Relaxed structures from a DFT study of the gas-phase addition MoO2F2 + HCHO → Mo(HCOO)(OH)F2

They can include metastable forms and fragments. Learned potentials proposed many of the starting structures.

A free molecule (1 C, 2 F, 2 H, 1 Mo and 3 O atoms, triplet), relaxed in ωB97X-D3(BJ):
9
pbc="F F F"
Mo 0.319 0.235 -0.828
F 1.568 1.312 -1.723
F 0.555 -1.356 -1.758
O -1.249 1.211 -1.021
H -2.063 0.88 -0.613
O 1.123 0.165 1.033
C 0.201 -0.596 1.53
H 0.285 -0.911 2.585
O -0.74 -0.939 0.794

A free molecule (1 C, 2 F, 2 H, 1 Mo and 3 O atoms, singlet), relaxed in ωB97X-D3(BJ):
9
pbc="F F F"
Mo -0.682 0.601 0.188
F -1.331 1.841 1.436
F -1.087 1.573 -1.337
O -1.605 -0.942 0.649
H -1.451 -1.748 0.132
O 1.291 0.49 0.642
C 1.58 -0.359 -0.29
H 2.627 -0.693 -0.4
O 0.659 -0.764 -1.021

The reactants' complex (1 C, 2 F, 2 H, 1 Mo and 3 O atoms, singlet), relaxed in ωB97X-D3(BJ):
9
pbc="F F F"
Mo -1.252 0.105 -0.368
F -1.399 1.361 1.003
F -2.829 0.589 -1.193
O -0.093 0.3 -1.56
O -1.436 -1.518 -0.047
C 1.774 -0.21 0.53
H 2.626 -0.377 1.216
H 1.965 -0.072 -0.553
O 0.644 -0.178 0.972

An intermediate (1 C, 2 F, 2 H, 1 Mo and 3 O atoms, singlet), relaxed in ωB97X-D3(BJ):
9
pbc="F F F"
Mo -0.358 0.9 0.424
F -0.706 0.892 2.226
F -2.023 1.464 -0.1
O 0.69 2.138 0.136
O 0.699 -0.658 0.722
C 0.52 -1.173 -0.583
H 0.052 -2.172 -0.564
H 1.478 -1.189 -1.13
O -0.351 -0.202 -1.131
